Relaxed crystal structures

Cu2GeTe2S (Cmc21), relaxed in HSE06+D3:
{"group": "Cmc2_1", "cell": {"a": 12.155, "b": 6.871, "c": 6.541}, "sites": [["Cu", "8b", 0.1468, 0.1851, 0], ["Ge", "4a", 0, 0.3455, 0.5117], ["Te", "8b", 0.1684, 0.168, 0.3844], ["S", "4a", 0, 0.346, 0.8748]]}

Ag2GeTe2Se (Cmc21), relaxed in HSE06+D3:
{"group": "Cmc2_1", "cell": {"a": 13.021, "b": 7.427, "c": 6.921}, "sites": [["Ag", "8b", 0.1496, 0.1608, 0], ["Ge", "4a", 0, 0.3509, 0.4901], ["Te", "8b", 0.1622, 0.1918, 0.3913], ["Se", "4a", 0, 0.3515, 0.8498]]}

Au2GeTe2S (Cmc21), relaxed in HSE06+D3:
{"group": "Cmc2_1", "cell": {"a": 13.111, "b": 7.01, "c": 6.72}, "sites": [["Au", "8b", 0.1283, 0.1709, 0], ["Ge", "4a", 0, 0.3441, 0.4771], ["Te", "8b", 0.1684, 0.19, 0.3858], ["S", "4a", 0, 0.3591, 0.8327]]}
